Relaxed structures: R-3c LaCuO3(10-14) on Amm2 BaTiO3(010)

1 cell of LaCuO3(10-14) on 2 of BaTiO3(010), with [1-210] along [001]; the film is strained by +3.9% and +3.3% in the plane and −2.4% along its normal. The learned potential PET-MAD placed the film on the substrate, for up to three pairs of terminations. DFT then relaxed up to 6 Å on each side of the interface, with the rest of the substrate held and the rest of the film rigid, and the same atoms of each slab alone.

The interface (14 Ba, 10 Cu, 10 La, 72 O and 14 Ti atoms), relaxed in r2SCAN+rVV10:
120
Lattice="0 5.6833 0 -7.9432 0 0 0 0 46.08" pbc="T T F"
O -5.959 1.417 6.844
O -1.988 1.417 6.844
Ba -7.94 0.006 7.904
Ba -3.968 0.006 7.904
O -3.977 3.015 8.002
O -0.005 3.015 8.002
Ti -5.948 2.628 8.087
Ti -1.976 2.628 8.087
O -5.961 4.432 9.388
O -1.989 4.432 9.388
O -5.957 1.513 9.507
O -1.985 1.513 9.507
O -3.975 0.065 10.837
O -0.003 0.065 10.837
Ti -5.951 5.599 10.833
Ti -1.98 5.599 10.833
Ba -7.94 2.854 10.887
Ba -3.969 2.854 10.887
O -5.957 1.513 12.297
O -1.986 1.513 12.297
O -5.957 4.354 12.251
O -1.986 4.354 12.251
Ba -3.972 0.007 13.691
Ba 0 0.007 13.691
Ti -5.957 2.783 13.691
Ti -1.986 2.783 13.691
O -3.972 2.919 13.691
O 0 2.919 13.691
O -5.957 1.513 15.085
O -1.986 1.513 15.085
O -5.957 4.354 15.131
O -1.986 4.354 15.131
O -3.972 0.078 16.525
O 0 0.078 16.525
Ba -3.972 2.849 16.525
Ba 0 2.849 16.525
Ti -5.957 5.625 16.525
Ti -1.986 5.625 16.525
O -5.957 4.354 17.919
O -1.986 4.354 17.919
O -5.957 1.513 17.965
O -1.986 1.513 17.965
Ba -3.972 0.007 19.359
Ba 0 0.007 19.359
Ti -5.957 2.783 19.359
Ti -1.986 2.783 19.359
O -3.972 2.919 19.359
O 0 2.919 19.359
O -5.961 1.506 20.743
O -1.992 1.513 20.752
O -5.967 4.348 20.805
O -1.99 4.356 20.793
O -4.003 0.045 22.196
O -0.032 0.064 22.198
Ba -7.932 2.836 22.183
Ba -3.955 2.838 22.181
Ti -5.901 5.622 22.2
Ti -1.929 5.62 22.199
O -5.949 1.497 23.591
O -2.014 1.473 23.643
O -5.978 4.336 23.601
O -1.982 4.315 23.565
Ti -5.926 2.777 25.004
Ti -1.961 2.812 25.022
Ba -7.93 5.666 25.046
Ba -3.95 5.671 25.045
O -0.013 2.8 25.065
O -3.994 2.931 25.066
O -5.887 1.455 26.344
O -1.899 4.269 26.354
O -2.093 1.614 26.478
O -6.075 4.127 26.493
La -7.907 2.767 27.732
La -3.952 2.839 27.749
Cu -5.971 5.636 27.727
O -0.045 0.224 27.846
O -3.971 5.332 27.829
Cu -2.01 5.598 27.75
O -5.758 1.434 28.933
O -1.804 3.982 28.95
O -6.193 4.267 29.149
O -2.224 1.157 29.183
La -0.035 5.613 30.346
O -0.045 2.448 30.369
Cu -6.009 2.757 30.365
Cu -2.029 2.753 30.373
O -4.024 3.078 30.354
La -4.022 5.608 30.362
O -1.838 4.369 31.547
O -5.788 1.202 31.55
O -2.291 1.533 31.848
O -6.269 4.066 31.796
O -0.091 0.248 32.988
La -4.074 2.771 32.985
La -0.102 2.752 32.986
O -4.084 5.28 32.983
Cu -6.059 5.603 32.986
Cu -2.086 5.603 32.986
O -5.85 1.518 34.155
O -1.89 4.015 34.153
O -6.317 4.335 34.366
O -2.379 1.164 34.512
O -0.13 2.408 35.587
Cu -2.13 2.735 35.606
Cu -6.11 2.766 35.583
O -4.133 3.065 35.65
La -0.17 5.621 35.597
La -4.177 5.652 35.659
O -1.917 4.264 36.651
O -6.37 4.156 36.778
O -5.894 1.306 37.138
O -2.355 1.456 37.316
O -4.128 5.336 38.124
O -0.167 0.243 38.19
La -0.191 2.841 38.17
La -4.146 2.965 38.235
Cu -6.14 5.466 38.262
Cu -2.137 5.503 38.254
O -6.215 3.861 39.228
O -2.073 3.883 39.172

The strained slab of R-3c LaCuO3(10-14) alone (10 Cu, 10 La and 30 O atoms), relaxed in r2SCAN+rVV10:
50
Lattice="0 5.6833 0 -7.9432 0 0 0 0 25.6" pbc="T T F"
O -1.919 3.857 6.535
O -6.073 3.874 6.585
La -3.993 2.932 7.532
Cu -1.997 5.437 7.491
Cu -5.998 5.466 7.505
O -0.024 0.174 7.622
La -0.015 2.82 7.611
O -4.005 5.287 7.654
O -5.789 1.399 8.457
O -2.222 1.297 8.566
O -1.74 4.126 9.007
O -6.23 4.195 9.109
O -3.993 3.051 10.102
La -3.957 5.628 10.11
O -0.06 2.384 10.207
Cu -6.003 2.7 10.176
Cu -2.021 2.732 10.181
La -0.016 5.585 10.186
O -5.74 1.156 11.276
O -2.327 1.393 11.513
O -1.805 4.267 11.457
O -6.227 4.011 11.653
O -0.065 0.219 12.79
La -4.048 2.742 12.787
La -0.076 2.724 12.788
O -4.058 5.252 12.785
Cu -6.033 5.574 12.788
Cu -2.061 5.574 12.788
O -5.824 1.489 13.957
O -1.864 3.987 13.955
O -6.291 4.307 14.168
O -2.353 1.136 14.314
O -0.104 2.379 15.39
Cu -6.084 2.737 15.385
Cu -2.104 2.707 15.408
La -0.144 5.592 15.399
O -4.107 3.036 15.452
La -4.151 5.623 15.461
O -1.891 4.235 16.454
O -6.344 4.128 16.58
O -5.868 1.278 16.94
O -2.329 1.427 17.118
O -4.102 5.307 17.926
O -0.141 0.214 17.992
La -0.165 2.812 17.972
La -4.12 2.937 18.037
Cu -6.114 5.438 18.064
Cu -2.111 5.475 18.056
O -6.189 3.832 19.03
O -2.047 3.854 18.974
